Relaxed surfaces of Dy5Ga3O12 (Ia-3d)

Miller indices refer to the conventional cell with roughly a = 12.7 Å. A slab's termination, or an adsorbate's site, needn't be the most stable one. Unless it was free, the lattice is the bulk crystal's, which may come from another functional.

A (210) slab (80 Dy, 48 Ga and 192 O atoms), relaxed in r2SCAN with the first 126 atoms held:
320
Lattice="12.7299 0 0 0 28.4649 0 0 0 26.5905" pbc="T T F"
O 4.322 11.937 11.248
O 2.043 26.17 11.248
O 9.914 1.225 11.325
Dy 0 5.693 11.275
Ga 6.365 5.693 11.275
O 9.181 15.457 11.325
Ga 0 19.925 11.275
Dy 6.365 19.925 11.275
O 11.93 3.433 11.418
O 2.383 5.125 11.4
O 1.139 7.801 11.435
O 7.164 17.665 11.418
O 3.982 19.358 11.4
O 5.225 22.034 11.435
O 7.164 4.088 11.746
O 11.93 18.32 11.746
O 5.999 1.377 11.781
O 0.366 15.609 11.781
Dy 1.591 0 11.986
Ga 4.774 0 11.986
Dy 7.956 0 11.986
Ga 11.139 0 11.986
Ga 3.182 3.558 11.986
Dy 9.547 3.558 11.986
Dy 3.182 7.116 11.986
Dy 9.547 7.116 11.986
Ga 3.182 10.674 11.986
Dy 9.547 10.674 11.986
Ga 1.591 14.232 11.986
Dy 4.774 14.232 11.986
Ga 7.956 14.232 11.986
Dy 11.139 14.232 11.986
Ga 3.182 17.791 11.986
Dy 9.547 17.791 11.986
Dy 3.182 21.349 11.986
Dy 9.547 21.349 11.986
Ga 3.182 24.907 11.986
Dy 9.547 24.907 11.986
O 11.93 10.145 12.227
O 0.366 12.856 12.192
O 7.164 24.377 12.227
O 5.999 27.088 12.192
O 5.225 6.431 12.538
O 1.139 20.664 12.538
O 3.982 9.107 12.572
O 7.164 10.8 12.554
O 9.181 13.008 12.648
O 2.383 23.34 12.572
O 11.93 25.032 12.554
O 9.914 27.24 12.648
O 2.043 2.295 12.724
Ga 0 8.539 12.698
Dy 6.365 8.539 12.698
O 4.322 16.528 12.724
Dy 0 22.772 12.698
Ga 6.365 22.772 12.698
O 11.59 7.086 12.865
O 7.504 21.319 12.865
O 12.364 0.662 13.211
O 8.748 8.78 13.228
O 6.731 14.894 13.211
O 10.347 23.012 13.228
O 3.549 0.206 13.363
O 8.408 1.968 13.38
Dy 0 2.846 13.41
Dy 6.365 2.846 13.41
O 4.322 3.725 13.439
O 2.816 14.438 13.363
O 10.687 16.2 13.38
Dy 0 17.079 13.41
Dy 6.365 17.079 13.41
O 2.043 17.958 13.439
O 9.181 5.487 13.456
O 9.914 19.72 13.456
O 0.366 5.031 13.608
O 2.383 11.146 13.591
O 5.999 19.264 13.608
O 3.982 25.378 13.591
O 5.225 12.839 13.954
O 1.139 27.072 13.954
O 10.687 3.398 14.095
Dy 0 11.386 14.121
Ga 6.365 11.386 14.121
O 8.408 17.63 14.095
Ga 0 25.618 14.121
Dy 6.365 25.618 14.121
O 2.816 6.918 14.171
O 10.347 10.818 14.247
O 3.549 21.15 14.171
O 8.748 25.051 14.247
O 0.8 9.126 14.265
O 11.59 13.494 14.281
O 5.565 23.358 14.265
O 7.504 27.727 14.281
O 6.731 7.07 14.627
O 5.565 9.781 14.592
O 12.364 21.302 14.627
O 0.8 24.013 14.592
Dy 3.182 2.135 14.833
Ga 9.547 2.135 14.833
Ga 1.591 5.693 14.833
Dy 4.774 5.693 14.833
Ga 7.956 5.693 14.833
Dy 11.139 5.693 14.833
Dy 3.182 9.251 14.833
Ga 9.547 9.251 14.833
Dy 3.182 12.809 14.833
Dy 9.547 12.809 14.833
Dy 3.182 16.367 14.833
Ga 9.547 16.367 14.833
Dy 1.591 19.925 14.833
Ga 4.774 19.925 14.833
Dy 7.956 19.925 14.833
Ga 11.139 19.925 14.833
Dy 3.182 23.484 14.833
Ga 9.547 23.484 14.833
Dy 3.182 27.042 14.833
Dy 9.547 27.042 14.833
O 6.731 4.316 15.038
O 12.364 18.549 15.038
O 5.565 1.605 15.073
O 0.8 15.838 15.073
O 0.8 2.26 15.401
O 7.504 12.124 15.384
O 5.565 16.493 15.401
O 11.59 26.356 15.384
O 3.258 3.608 7.821
O 10.639 4.659 7.766
Dy 6.304 5.885 7.786
O 3.107 17.841 7.821
O 8.456 18.891 7.766
Dy 0.061 20.118 7.786
Dy 12.459 5.734 7.851
O 9.751 8.564 7.943
Dy 6.636 19.967 7.851
O 9.344 22.797 7.943
O 1.712 6.7 7.995
O 6.042 7.901 8.012
O 4.033 14.119 8.039
O 4.653 20.932 7.995
O 0.323 22.133 8.012
O 2.332 28.352 8.039
O 5.428 1.534 8.396
O 8.729 13.625 8.404
O 0.937 15.767 8.396
O 10.365 27.857 8.404
O 8.162 6.165 8.533
O 3.47 9.851 8.509
O 10.933 20.397 8.533
O 2.895 24.083 8.509
Dy 6.128 14.14 8.614
Dy 0.237 28.373 8.614
O 11.699 1.853 8.696
O 5.544 12.068 8.704
O 7.395 16.085 8.696
O 0.82 26.3 8.704
O 0.942 12.596 8.803
O 5.423 26.828 8.803
Dy 3.229 1.697 8.854
Ga 0.263 14.201 8.878
Dy 3.136 15.929 8.854
Ga 6.102 28.433 8.878
O 12.507 9.655 9.044
O 6.588 23.888 9.044
Dy 9.655 1.406 9.106
Ga 9.441 4.92 9.051
Dy 2.896 5.173 9.103
Ga 4.754 8.702 9.108
Dy 3.353 12.211 9.077
Dy 9.44 15.638 9.106
Ga 9.654 19.152 9.051
Dy 3.469 19.405 9.103
Ga 1.611 22.935 9.108
Dy 3.012 26.443 9.077
Dy 8.041 8.43 9.176
Dy 1.727 8.58 9.186
Ga 11.057 8.558 9.165
Dy 11.054 22.662 9.176
Dy 4.638 22.813 9.186
Ga 8.038 22.791 9.165
O 0.659 4.468 9.341
Ga 9.323 12.255 9.314
O 5.706 18.7 9.341
Ga 9.772 26.488 9.314
O 8.559 3.288 9.517
O 11.984 6.947 9.514
O 10.536 17.52 9.517
O 7.111 21.179 9.514
O 5.659 5.101 9.618
O 0.706 19.334 9.618
O 7.606 0.548 9.741
O 11.489 14.78 9.741
O 3.656 7.364 9.846
O 8.381 10.83 9.837
O 2.709 21.596 9.846
O 10.714 25.063 9.837
Ga 0.002 2.801 9.853
Ga 6.362 17.034 9.853
Dy 6.272 2.826 10.003
Dy 0.093 17.059 10.003
O 1.256 1.463 10.107
O 5.109 15.695 10.107
O 5.978 9.187 10.432
Dy 0.023 11.313 10.419
O 0.387 23.419 10.432
Dy 6.342 25.546 10.419
O 4.077 3.045 10.511
Dy 6.318 11.332 10.516
O 10.659 12.221 10.549
O 2.287 17.277 10.511
Dy 0.047 25.564 10.516
O 8.436 26.453 10.549
O 2.007 10.517 10.63
O 2.773 14.13 10.587
O 4.358 24.749 10.63
O 3.592 28.362 10.587
O 9.902 8.816 10.663
O 9.193 23.048 10.663
O 10.082 5.322 10.779
O 6.733 13.56 10.809
O 9.013 19.555 10.779
O 12.362 27.792 10.809
O 7.496 7.14 11.184
O 11.599 21.372 11.184
O 10.373 0.574 15.48
Dy 6.302 14.202 15.471
O 8.721 14.807 15.48
Dy 0.063 28.434 15.471
Ga 6.416 0.014 15.604
O 2.834 4.47 15.648
O 10.602 7.941 15.611
Ga 12.678 14.247 15.604
O 3.531 18.703 15.648
O 8.493 22.173 15.611
O 1.203 12.917 15.846
O 5.162 27.149 15.846
O 2.382 0.297 15.986
O 3.983 14.53 15.986
O 0.605 6.551 16.108
O 5.76 20.783 16.108
O 8.277 9.432 16.179
O 10.818 23.665 16.179
O 9.142 5.727 16.261
O 4.213 7.639 16.334
Dy 12.604 8.676 16.25
O 12.26 10.854 16.35
O 3.584 11.171 16.286
O 9.953 19.959 16.261
O 2.152 21.872 16.334
Dy 6.49 22.909 16.25
O 6.835 25.086 16.35
O 2.781 25.404 16.286
O 8.677 2.602 16.37
Dy 6.276 8.584 16.404
O 10.418 16.835 16.37
Dy 0.089 22.817 16.404
O 11.678 4.527 16.611
O 7.417 18.759 16.611
Dy 6.479 2.808 16.848
Dy 12.616 17.041 16.848
Ga 12.587 2.928 16.983
Ga 6.507 17.161 16.983
O 1.944 9.181 17.08
O 4.421 23.413 17.08
O 7.164 0.663 17.164
O 9.783 12.702 17.184
O 11.931 14.896 17.164
O 9.312 26.935 17.184
O 5.189 4.903 17.257
O 1.176 19.136 17.257
Ga 2.75 7.602 17.423
Dy 7.954 11.246 17.425
O 6.13 13.114 17.406
Ga 3.615 21.834 17.423
Dy 11.141 25.478 17.425
O 0.235 27.346 17.406
Dy 9.384 0.699 17.452
O 3.905 2.064 17.529
Ga 4.823 11.842 17.493
Dy 9.711 14.932 17.452
O 2.46 16.297 17.529
Ga 1.542 26.074 17.493
Ga 3.23 0.382 17.595
Dy 1.428 11.5 17.585
Ga 3.135 14.615 17.595
Dy 4.937 25.732 17.585
Dy 9.726 4.171 17.726
Dy 9.369 18.403 17.726
O 11.071 2.135 17.782
Dy 3.055 4.215 17.786
Dy 9.735 7.755 17.774
O 5.939 10.367 17.775
O 8.024 16.368 17.782
Dy 3.31 18.447 17.786
Dy 9.359 21.988 17.774
O 0.426 24.599 17.775
Ga 11.093 11.338 17.867
Ga 8.002 25.57 17.867
Ga 6.725 5.598 17.991
O 7.284 7.26 17.981
Ga 12.37 19.83 17.991
O 11.811 21.492 17.981
O 11.909 7.915 18.107
O 7.186 22.148 18.107
O 1.013 3.707 18.173
Dy 12.627 5.884 18.2
O 9.763 10.13 18.249
O 5.352 17.939 18.173
Dy 6.468 20.117 18.2
O 9.332 24.363 18.249
O 3.201 12.958 18.286
O 3.164 27.191 18.286
O 7.554 4.064 18.412
O 11.541 18.296 18.412
O 2.312 6.238 18.454
O 4.053 20.47 18.454
O 10.469 5.84 18.79
O 12.513 11.853 18.833
O 8.626 20.072 18.79
O 6.582 26.085 18.833

A (211) slab (40 Dy, 24 Ga and 96 O atoms), relaxed in r2SCAN with the first 66 atoms held:
160
Lattice="11.0244 0 0 0 18.0028 0 0 0 26.2232" pbc="T T F"
O 9.595 3.621 11.078
O 6.942 3.676 11.11
O 1.43 5.325 11.11
O 4.083 5.38 11.078
O 4.583 12.316 11.255
O 10.095 14.688 11.255
O 9.202 0.879 11.356
O 3.69 8.122 11.356
Dy 2.756 3.376 11.568
Dy 8.268 5.626 11.568
Ga 2.756 12.377 11.568
Ga 8.268 14.627 11.568
O 3.69 1.186 11.887
O 9.202 7.816 11.887
O 8.279 11.011 12.009
O 2.767 15.993 12.009
Dy 1.837 0 12.217
Dy 7.35 0 12.217
Ga 10.106 2.25 12.217
Ga 4.594 6.751 12.217
Dy 1.837 9.001 12.217
Dy 7.35 9.001 12.217
Ga 10.106 11.252 12.217
Ga 4.594 15.752 12.217
O 0.908 2.01 12.426
O 6.42 6.991 12.426
O 5.497 10.187 12.548
O 11.009 16.817 12.548
Ga 6.431 3.376 12.867
Ga 0.919 5.626 12.867
Dy 6.431 12.377 12.867
Dy 0.919 14.627 12.867
O 11.009 9.881 13.079
O 5.497 17.123 13.079
O 4.604 3.315 13.179
O 10.116 5.686 13.179
O 2.245 12.678 13.325
O 7.757 14.326 13.325
O 10.617 12.623 13.356
O 5.104 14.381 13.356
O 6.843 1.704 13.555
O 1.822 4.194 13.624
O 7.334 4.807 13.624
O 1.331 7.298 13.555
O 9.693 2.491 14.009
O 4.181 6.511 14.009
O 2.767 9.826 14.062
O 8.279 17.178 14.062
Dy 4.594 1.125 14.166
Dy 10.106 7.876 14.166
Ga 4.594 10.127 14.166
Ga 10.106 16.878 14.166
O 2.344 0.306 14.361
O 7.856 8.695 14.361
Dy 0.919 2.25 14.816
Dy 3.675 4.501 14.816
Dy 9.187 4.501 14.816
Dy 6.431 6.751 14.816
Dy 0.919 11.252 14.816
O 5.104 11.798 14.784
O 7.757 11.798 14.848
Dy 3.675 13.502 14.816
Dy 9.187 13.502 14.816
O 2.245 15.206 14.848
O 10.617 15.206 14.784
Dy 6.431 15.752 14.816
O 1.009 12.17 8.036
O 6.521 14.834 8.036
Ga 2.801 12.244 8.113
Ga 8.313 14.761 8.113
O 9.082 13.185 8.402
O 3.57 13.819 8.402
O 3.258 10.554 8.465
O 8.77 16.45 8.465
O 10.082 2.39 8.712
O 4.57 6.611 8.712
O 6.21 11.363 9.144
O 0.698 15.641 9.144
Ga 0.634 1.655 9.281
Ga 6.146 7.346 9.281
O 9.692 9.49 9.276
Dy 0.798 10.338 9.268
Dy 6.31 16.666 9.268
O 4.179 17.514 9.276
Dy 5.549 13.383 9.443
Dy 0.037 13.621 9.443
O 1.648 3.097 9.555
O 7.16 5.904 9.555
O 4.372 2.753 9.688
Dy 10.92 4.45 9.658
Dy 5.408 4.551 9.658
O 9.885 6.248 9.688
Dy 8.309 11.38 9.669
Dy 2.797 15.625 9.669
Dy 8.227 2.217 9.944
Dy 2.714 6.785 9.944
O 0.938 0.126 10.057
O 6.45 8.875 10.057
O 6.526 0.788 10.155
Ga 4.557 1.034 10.231
Ga 10.069 7.968 10.231
O 1.014 8.214 10.155
Dy 4.66 10.268 10.286
Dy 10.173 16.736 10.286
O 10.569 11.688 10.472
O 5.057 15.316 10.472
O 7.375 13.253 10.753
O 1.863 13.751 10.753
O 2.286 10.722 10.915
O 7.798 16.283 10.915
O 10.562 0.216 15.317
O 5.05 8.785 15.317
O 3.204 2.455 15.485
O 8.717 6.546 15.485
Ga 8.212 10.118 15.525
Ga 2.7 16.886 15.525
O 10.045 9.975 15.589
O 4.533 17.03 15.589
Dy 8.196 1.119 15.661
Dy 2.683 7.882 15.661
O 6.006 1.218 15.961
O 0.027 4.019 15.982
O 5.54 4.983 15.982
O 0.494 7.783 15.961
O 10.912 12.762 16.003
O 5.4 14.242 16.003
O 8.041 3.217 16.209
O 2.529 5.784 16.209
Dy 6.38 12.398 16.605
O 2.528 12.974 16.648
O 8.04 14.03 16.648
Dy 0.868 14.607 16.605
O 1.845 10.182 16.772
O 7.357 16.822 16.772
O 7.264 10.35 17.044
O 1.752 16.654 17.044
O 1.061 1.842 17.14
O 6.573 7.159 17.14
Ga 6.841 4.196 17.236
Ga 1.329 4.805 17.236
Ga 3.055 11.39 17.291
Ga 8.567 15.614 17.291
Ga 2.883 2.204 17.385
Ga 8.395 6.797 17.385
Dy 5.534 9.009 17.44
Dy 10.882 9.105 17.382
Dy 5.37 17.899 17.382
Dy 0.022 17.995 17.44
O 9.257 1.212 17.643
O 3.745 7.789 17.643
O 4.731 11.196 17.779
O 10.243 15.808 17.779
Dy 9.873 3.396 17.879
O 2.907 3.955 17.893
O 8.419 5.046 17.893
Dy 4.36 5.605 17.879
O 3.774 0.906 18.187
O 9.286 8.096 18.187
O 5.763 4.214 18.634
O 0.251 4.788 18.634

A (110) slab (40 Dy, 24 Ga and 96 O atoms), relaxed in r2SCAN with the first 82 atoms held:
160
Lattice="11.0244 0 0 -3.6748 10.3939 0 0 0 33.3428" pbc="T T F"
O 7.856 1.261 12.171
O 5.006 9.133 12.171
O 2.767 2.39 12.477
O -0.929 8.004 12.477
Dy 2.756 0 12.717
Ga 4.594 2.598 12.717
Dy 6.431 5.197 12.717
Ga -2.756 7.795 12.717
O 5.006 0.807 12.958
O -3.168 9.587 12.958
O -0.408 5.165 13.264
O 2.245 5.229 13.264
O 10.095 1.636 13.782
Ga 8.268 1.949 13.843
Dy 0.919 3.248 13.843
Dy 0.919 7.146 13.843
Ga 4.594 8.445 13.843
O 2.767 8.758 13.782
O 5.104 3.737 14.088
O 7.757 3.706 14.143
O 5.104 6.688 14.143
O 7.757 6.656 14.088
O 1.853 1.192 14.661
O -0.015 9.202 14.661
Dy 0 0 14.968
Dy 5.512 0 14.968
Dy -1.837 5.197 14.968
Dy 3.675 5.197 14.968
O 7.365 1.192 15.274
O 5.497 9.202 15.274
O -0.408 3.737 15.847
O 2.245 3.706 15.792
O -0.408 6.688 15.792
O 2.245 6.656 15.847
Ga 2.756 1.949 16.093
Dy 6.431 3.248 16.093
Dy 6.431 7.146 16.093
Ga -0.919 8.445 16.093
O 4.583 1.636 16.153
O -2.745 8.758 16.153
O 5.104 5.165 16.671
O 7.757 5.229 16.671
O 10.518 0.807 16.978
O 2.344 9.587 16.978
Dy 8.268 0 17.218
Ga -0.919 2.598 17.218
Dy 0.919 5.197 17.218
Ga 2.756 7.795 17.218
O 8.279 2.39 17.458
O 4.583 8.004 17.458
O 2.344 1.261 17.765
O -0.506 9.133 17.765
Dy 4.594 0.65 18.343
O 5.497 2.929 18.283
Ga 4.594 4.547 18.343
Ga 8.268 5.847 18.343
O 7.365 7.465 18.283
Dy -2.756 9.744 18.343
O -0.015 3.46 18.589
O 2.767 4.443 18.644
O -0.929 5.95 18.644
O 1.853 6.934 18.589
O 6.843 0.454 19.162
O 6.019 9.939 19.162
Dy 1.837 2.598 19.468
Dy 7.35 2.598 19.468
Dy 0 7.795 19.468
Dy 5.512 7.795 19.468
O 7.856 4.743 19.775
O 5.006 5.651 19.775
O 0.908 0.754 20.293
O 3.69 1.737 20.348
O -1.853 8.657 20.348
O 0.929 9.64 20.293
Ga 10.106 0.65 20.594
Dy -0.919 4.547 20.594
Dy 2.756 5.847 20.594
Ga 2.756 9.744 20.594
O 9.202 2.268 20.654
O 3.66 8.126 20.654
O 1.331 3.936 21.172
O 0.506 6.458 21.172
O 5.369 0.207 7.594
O 3.161 5.51 7.836
O -1.353 4.703 7.865
Dy 7.381 0.138 8.053
Ga 9.905 2.978 8.232
Ga 2.869 7.208 8.217
O 0.652 2.84 8.517
Dy 0.866 5.109 8.512
O 1.102 7.324 8.475
O 8.753 1.75 8.722
O 3.884 8.525 8.813
O 6.801 3.951 8.886
O 6.06 6.419 8.868
Ga 4.69 0.73 9.196
O -1.973 8.013 9.17
O 3.89 2.352 9.319
Dy 4.764 4.572 9.288
Dy 8.082 5.757 9.27
Ga -2.84 9.435 9.691
O 6.437 9.751 9.786
O 6.516 0.674 9.917
O -0.454 5.678 10.233
Dy 1.935 2.493 10.32
O 2.232 4.672 10.254
Dy 5.466 7.796 10.333
Dy -0.021 7.85 10.303
Dy 7.371 2.645 10.432
O 0.506 9.983 10.64
O 1.422 0.365 10.787
O 4.522 5.965 11.231
O 8.313 4.47 11.285
O 5.584 3.457 11.426
O 7.296 7.015 11.364
O -0.059 2.845 11.555
Ga -0.886 4.528 11.592
Ga 2.717 5.844 11.584
O 1.863 7.517 11.571
Dy 10.107 0.559 11.722
Dy 2.663 9.825 11.722
O 6.408 2.874 21.484
O 6.451 7.503 21.472
Dy 2.731 0.003 21.693
Ga 4.605 2.593 21.718
Ga 8.258 7.764 21.69
Dy 6.436 5.18 21.766
O 4.196 4.36 22.194
O 8.666 6.01 22.192
O 9.684 0.07 22.32
O 3.306 10.361 22.256
O -0.879 3.741 22.658
O 2.658 6.625 22.675
Ga 0.887 3.261 22.821
Ga 0.905 7.139 22.85
Dy 8.385 1.933 22.92
Dy 4.677 8.513 22.871
O 1.477 1.506 22.993
O -2.381 8.984 23.028
O 4.211 1.368 23.083
O 0.365 8.931 23.148
O 7.347 4.118 23.775
O 5.521 6.272 23.761
Dy 2.087 10.143 23.992
Dy -1.683 5.063 24.127
Dy 3.531 5.318 24.094
Dy -0.041 0.265 24.184
O 1.851 3.88 24.272
O -0.057 6.517 24.29
O 9.775 1.935 24.524
O 3.259 8.51 24.456
O 6.793 1.533 24.67
Dy 2.888 1.991 24.693
Ga 6.127 3.161 24.684
Ga 6.72 7.192 24.723
Dy -1.208 8.425 24.718
O 6.169 8.856 24.666
O 4.502 3.554 25.257
O 8.346 6.786 25.281
O 2.11 0.08 25.373

A (210) slab (80 Dy, 48 Ga and 192 O atoms), relaxed in r2SCAN with the first 126 atoms held:
320
Lattice="12.7299 0 0 0 28.4649 0 0 0 26.7094" pbc="T T F"
O 3.549 4.071 11.308
Ga 0 8.539 11.258
Dy 6.365 8.539 11.258
O 2.816 18.304 11.308
Dy 0 22.772 11.258
Ga 6.365 22.772 11.258
O 5.565 6.279 11.402
O 8.748 7.972 11.384
O 7.504 10.648 11.418
O 0.8 20.511 11.402
O 10.347 22.204 11.384
O 11.59 24.88 11.418
O 0.8 6.934 11.729
O 5.565 21.167 11.729
O 12.364 4.223 11.764
O 6.731 18.456 11.764
Dy 1.591 2.846 11.97
Ga 4.774 2.846 11.97
Dy 7.956 2.846 11.97
Ga 11.139 2.846 11.97
Dy 3.182 6.405 11.97
Ga 9.547 6.405 11.97
Dy 3.182 9.963 11.97
Dy 9.547 9.963 11.97
Dy 3.182 13.521 11.97
Ga 9.547 13.521 11.97
Ga 1.591 17.079 11.97
Dy 4.774 17.079 11.97
Ga 7.956 17.079 11.97
Dy 11.139 17.079 11.97
Dy 3.182 20.637 11.97
Ga 9.547 20.637 11.97
Dy 3.182 24.195 11.97
Dy 9.547 24.195 11.97
Dy 3.182 27.753 11.97
Ga 9.547 27.753 11.97
O 12.364 1.47 12.175
O 5.565 12.991 12.21
O 6.731 15.702 12.175
O 0.8 27.224 12.21
O 11.59 9.278 12.521
O 0.8 13.646 12.538
O 7.504 23.51 12.521
O 5.565 27.879 12.538
O 3.549 1.622 12.631
O 10.347 11.954 12.556
O 2.816 15.854 12.631
O 8.748 26.186 12.556
O 8.408 5.142 12.708
Dy 0 11.386 12.681
Ga 6.365 11.386 12.681
O 10.687 19.374 12.708
Ga 0 25.618 12.681
Dy 6.365 25.618 12.681
O 5.225 9.933 12.849
O 1.139 24.165 12.849
O 5.999 3.508 13.194
O 2.383 11.626 13.211
O 0.366 17.741 13.194
O 3.982 25.859 13.211
O 9.914 3.052 13.346
O 9.181 17.284 13.346
O 2.043 4.814 13.363
Dy 0 5.693 13.393
Dy 6.365 5.693 13.393
O 10.687 6.572 13.423
O 2.816 8.334 13.439
O 4.322 19.047 13.363
Dy 0 19.925 13.393
Dy 6.365 19.925 13.393
O 8.408 20.804 13.423
O 3.549 22.566 13.439
O 6.731 7.878 13.591
O 8.748 13.992 13.575
O 12.364 22.11 13.591
O 10.347 28.225 13.575
O 7.504 1.453 13.937
O 11.59 15.686 13.937
Dy 0 0 14.105
Ga 6.365 0 14.105
O 4.322 6.244 14.078
Ga 0 14.232 14.105
Dy 6.365 14.232 14.105
O 2.043 20.477 14.078
O 9.181 9.764 14.155
O 7.164 11.972 14.248
O 3.982 13.665 14.23
O 9.914 23.997 14.155
O 11.93 26.204 14.248
O 2.383 27.897 14.23
O 1.139 2.108 14.265
O 5.225 16.341 14.265
O 0.366 9.916 14.611
O 11.93 12.627 14.576
O 5.999 24.149 14.611
O 7.164 26.86 14.576
Dy 3.182 1.423 14.816
Dy 9.547 1.423 14.816
Ga 3.182 4.981 14.816
Dy 9.547 4.981 14.816
Ga 1.591 8.539 14.816
Dy 4.774 8.539 14.816
Ga 7.956 8.539 14.816
Dy 11.139 8.539 14.816
Ga 3.182 12.098 14.816
Dy 9.547 12.098 14.816
Dy 3.182 15.656 14.816
Dy 9.547 15.656 14.816
Ga 3.182 19.214 14.816
Dy 9.547 19.214 14.816
Dy 1.591 22.772 14.816
Ga 4.774 22.772 14.816
Dy 7.956 22.772 14.816
Ga 11.139 22.772 14.816
Ga 3.182 26.33 14.816
Dy 9.547 26.33 14.816
O 0.366 7.163 15.022
O 5.999 21.395 15.022
O 11.93 4.452 15.056
O 7.164 18.684 15.056
O 5.225 0.738 15.367
O 3.982 3.414 15.402
O 7.164 5.107 15.384
O 1.139 14.971 15.367
O 2.383 17.647 15.402
O 11.93 19.339 15.384
O 4.405 7.497 7.743
Dy 0.199 8.761 7.741
O 1.96 21.73 7.743
Dy 6.166 22.994 7.741
Dy 6.281 8.467 7.804
Dy 0.084 22.7 7.804
O 8.321 9.337 7.943
O 3.424 11.504 7.871
O 10.773 23.57 7.943
O 2.941 25.736 7.871
O 8.658 2.641 7.985
O 12.468 10.72 7.959
O 10.437 16.873 7.985
O 6.626 24.953 7.959
O 11.706 4.428 8.346
O 7.388 18.66 8.346
O 4.017 2.237 8.361
O 9.83 12.57 8.407
O 2.348 16.469 8.361
O 9.265 26.803 8.407
O 1.989 9.084 8.538
O 4.376 23.316 8.538
Dy 6.526 2.65 8.599
Dy 12.569 16.883 8.599
O 7.172 0.578 8.674
O 5.369 4.68 8.661
O 11.923 14.81 8.674
O 0.996 18.912 8.661
O 11.772 1.248 8.776
Ga 12.47 2.845 8.785
O 7.323 15.48 8.776
Ga 6.625 17.077 8.785
Dy 9.34 0.62 9.009
Ga 3.213 7.778 9.039
Ga 11.157 11.499 9.048
O 6.191 12.512 9.003
Dy 9.755 14.853 9.009
Ga 3.152 22.011 9.039
Ga 7.937 25.732 9.048
O 0.174 26.744 9.003
Dy 9.569 4.185 9.085
Dy 3.325 4.25 9.113
Ga 4.743 11.4 9.079
Dy 9.526 18.417 9.085
Dy 3.04 18.483 9.113
Ga 1.622 25.632 9.079
O 7.243 7.145 9.231
Dy 1.745 11.376 9.177
Dy 8.057 11.37 9.199
O 11.852 21.378 9.231
Dy 4.62 25.608 9.177
Dy 11.038 25.602 9.199
Ga 3.422 0.871 9.294
Dy 9.475 8.075 9.292
O 5.826 9.818 9.344
Ga 2.943 15.103 9.294
Dy 9.62 22.308 9.292
O 0.539 24.051 9.344
O 2.222 6.176 9.442
O 4.142 20.409 9.442
O 12.037 7.925 9.477
O 7.058 22.157 9.477
O 1.205 3.51 9.636
O 5.16 17.742 9.636
O 10.063 10.134 9.833
O 1.996 13.68 9.817
O 9.032 24.367 9.833
O 4.369 27.912 9.817
Ga 6.377 5.603 9.869
Ga 12.718 19.836 9.869
Dy 12.717 5.644 9.986
Dy 6.378 19.877 9.986
O 7.598 4.223 10.088
O 11.497 18.455 10.088
O 10.315 6.019 10.297
O 8.78 20.252 10.297
O 12.34 12.032 10.357
Dy 6.41 14.157 10.449
O 6.755 26.264 10.357
Dy 12.685 28.389 10.449
O 2.04 0.868 10.461
O 9.999 2.746 10.54
O 8.432 13.332 10.518
O 4.325 15.1 10.461
O 9.096 16.979 10.54
O 10.663 27.564 10.518
O 3.588 11.621 10.582
Dy 12.66 14.173 10.581
O 2.777 25.853 10.582
Dy 6.434 28.406 10.581
O 5.946 2.147 10.725
O 3.858 8.192 10.739
O 0.419 16.38 10.725
O 2.507 22.425 10.739
O 1.135 9.968 11.094
O 5.23 24.2 11.094
O 8.475 0.609 11.187
O 10.62 14.841 11.187
O 4.259 10.788 15.545
O 2.106 25.021 15.545
Ga 0.038 2.815 15.613
O 9.196 7.346 15.562
Ga 6.327 17.048 15.613
O 9.899 21.578 15.562
O 11.577 1.447 15.678
O 7.518 15.679 15.678
Dy 6.421 2.784 15.871
Dy 12.674 17.017 15.871
O 6.748 9.293 15.972
O 12.347 23.526 15.972
O 8.867 3.186 16.075
O 1.937 12.263 16.136
O 10.022 13.994 16.113
O 10.228 17.419 16.075
O 4.428 26.495 16.136
O 9.073 28.226 16.113
O 2.785 8.621 16.195
O 3.58 22.853 16.195
O 10.649 10.432 16.268
Dy 6.281 11.58 16.267
O 5.732 13.685 16.255
O 8.446 24.665 16.268
Dy 0.084 25.813 16.267
O 0.633 27.917 16.255
O 2.457 5.484 16.425
Dy 12.689 11.372 16.383
O 3.908 19.716 16.425
Dy 6.406 25.604 16.383
O 5.178 7.208 16.665
O 1.186 21.441 16.665
O 8.375 11.926 16.84
O 10.72 26.158 16.84
Dy 0.091 5.625 16.852
Dy 6.274 19.858 16.852
Ga 6.283 5.717 16.966
Ga 0.082 19.949 16.966
O 3.01 1.325 17.146
O 0.892 3.539 17.06
O 3.354 15.557 17.146
O 5.473 17.771 17.06
O 10.424 5.241 17.218
O 11.526 7.882 17.157
O 8.671 19.473 17.218
O 7.569 22.115 17.157
Dy 3.134 3.49 17.427
Dy 1.509 14.071 17.431
Dy 3.231 17.722 17.427
Dy 4.856 28.304 17.431
O 6.758 1.397 17.457
Ga 9.947 3.497 17.516
O 5.267 4.278 17.511
Ga 9.275 10.547 17.472
O 12.337 15.63 17.457
Ga 9.147 17.73 17.516
O 1.098 18.511 17.511
Ga 9.82 24.779 17.472
Dy 3.213 7.211 17.72
Dy 9.415 7.176 17.724
Ga 11.063 14.226 17.722
Dy 3.152 21.444 17.72
Dy 9.679 21.408 17.724
Ga 8.032 28.458 17.722
Dy 3.382 10.743 17.778
O 12.427 12.94 17.79
Ga 4.706 14.135 17.829
Dy 2.983 24.976 17.778
O 6.668 27.173 17.79
Ga 1.659 28.367 17.829
Dy 11.175 0.354 17.912
Dy 7.92 14.586 17.912
Ga 0.274 8.492 18.006
O 1 10.079 17.964
Ga 6.091 22.724 18.006
O 5.365 24.311 17.964
O 7.392 6.62 18.118
Dy 6.23 8.745 18.144
O 5.553 10.789 18.08
O 11.703 20.853 18.118
Dy 0.135 22.978 18.144
O 0.812 25.021 18.08
O 3.334 12.967 18.252
O 3.031 27.199 18.252
O 1.078 6.936 18.405
O 8.659 9.17 18.383
O 5.287 21.168 18.405
O 10.436 23.402 18.383
O 10.8 2.415 18.499
O 8.295 16.648 18.499
O 4.1 8.764 18.787
O 2.265 22.996 18.787
O 0.329 0.316 18.903
O 9.729 14.039 18.881
O 6.036 14.548 18.903
O 9.366 28.272 18.881
